Relaxed crystal structures

Cd3BeTe4 (P-43m), relaxed in r2SCAN+rVV10:
{"group": "P-43m", "cell": {"a": 6.294}, "sites": [["Cd", "3c", 0, 0.5, 0.5], ["Be", "1a", 0, 0, 0], ["Te", "4e", 0.2278, 0.2278, 0.2278]]}

Na3SbTe3 (P213), relaxed in r2SCAN+rVV10:
{"group": "P2_13", "cell": {"a": 9.531}, "sites": [["Na", "4a", 0.0682, 0.0682, 0.0682], ["Na", "4a", 0.5781, 0.5781, 0.5781], ["Na", "4a", 0.8373, 0.8373, 0.8373], ["Sb", "4a", 0.288, 0.288, 0.288], ["Te", "12b", 0.0079, 0.2469, 0.3695]]}

Ag3AuTe2 (I4132), relaxed in r2SCAN+rVV10:
{"group": "I4_132", "cell": {"a": 10.366}, "sites": [["Ag", "24f", 0.3567, 0, 0.25], ["Au", "8a", 0.125, 0.125, 0.125], ["Te", "16e", 0.2721, 0.2721, 0.2721]]}

SrLa2Te4 (I-42d), relaxed in r2SCAN+rVV10:
{"group": "I-42d", "cell": {"a": 9.744, "c": 9.746}, "sites": [["Sr", "4a", 0, 0, 0], ["La", "8d", 0.3722, 0.25, 0.125], ["Te", "16e", 0.0759, 0.326, 0.9451]]}

K2Ba2Te3 (I213), relaxed in r2SCAN+rVV10:
{"group": "I2_13", "cell": {"a": 10.353}, "sites": [["K", "8a", 0.3284, 0.3284, 0.3284], ["Ba", "8a", 0.0683, 0.0683, 0.0683], ["Te", "12b", 0.3604, 0, 0.25]]}

Ge4Re3Te3 (Im-3m), relaxed in r2SCAN+rVV10:
{"group": "Im-3m", "cell": {"a": 9.123}, "sites": [["Re", "12e", 0.3398, 0, 0], ["Te", "12d", 0.25, 0, 0.5], ["Ge", "16f", 0.1594, 0.1594, 0.1594]]}

Rb2Ba2Te3 (I213), relaxed in r2SCAN+rVV10:
{"group": "I2_13", "cell": {"a": 10.494}, "sites": [["Rb", "8a", 0.3317, 0.3317, 0.3317], ["Ba", "8a", 0.0683, 0.0683, 0.0683], ["Te", "12b", 0.3541, 0, 0.25]]}

Tl2Ba2Te3 (I213), relaxed in r2SCAN+rVV10:
{"group": "I2_13", "cell": {"a": 10.35}, "sites": [["Tl", "8a", 0.313, 0.313, 0.313], ["Ba", "8a", 0.057, 0.057, 0.057], ["Te", "12b", 0.3403, 0, 0.25]]}

Na2Ba2Te3 (I213), relaxed in r2SCAN+rVV10:
{"group": "I2_13", "cell": {"a": 10.119}, "sites": [["Na", "8a", 0.318, 0.318, 0.318], ["Ba", "8a", 0.0687, 0.0687, 0.0687], ["Te", "12b", 0.3681, 0, 0.25]]}

Cs2Ba2Te3 (I213), relaxed in r2SCAN+rVV10:
{"group": "I2_13", "cell": {"a": 10.681}, "sites": [["Cs", "8a", 0.3357, 0.3357, 0.3357], ["Ba", "8a", 0.0688, 0.0688, 0.0688], ["Te", "12b", 0.3447, 0, 0.25]]}

K2Ba2Te3 (P213), relaxed in r2SCAN+rVV10:
{"group": "P2_13", "cell": {"a": 10.311}, "sites": [["Ba", "4a", 0.0765, 0.0765, 0.0765], ["Ba", "4a", 0.3335, 0.3335, 0.3335], ["K", "4a", 0.5745, 0.5745, 0.5745], ["K", "4a", 0.8172, 0.8172, 0.8172], ["Te", "12b", 0.3748, 0.0074, 0.2543]]}

K2Ba2Te3 (P4/nmm), relaxed in r2SCAN+rVV10:
{"group": "P4/nmm", "origin": 2, "cell": {"a": 5.005, "c": 23.17}, "sites": [["K", "2a", 0.75, 0.25, 0], ["K", "2c", 0.25, 0.25, 0.8641], ["Ba", "2c", 0.25, 0.25, 0.2709], ["Ba", "2c", 0.25, 0.25, 0.574], ["Te", "2c", 0.25, 0.25, 0.1012], ["Te", "2c", 0.25, 0.25, 0.7226], ["Te", "2c", 0.25, 0.25, 0.4225]]}

Rb2Ba2Te3 (P213), relaxed in r2SCAN+rVV10:
{"group": "P2_13", "cell": {"a": 10.473}, "sites": [["Ba", "4a", 0.0771, 0.0771, 0.0771], ["Ba", "4a", 0.3343, 0.3343, 0.3343], ["Rb", "4a", 0.5741, 0.5741, 0.5741], ["Rb", "4a", 0.8165, 0.8165, 0.8165], ["Te", "12b", 0.375, 0.0116, 0.259]]}
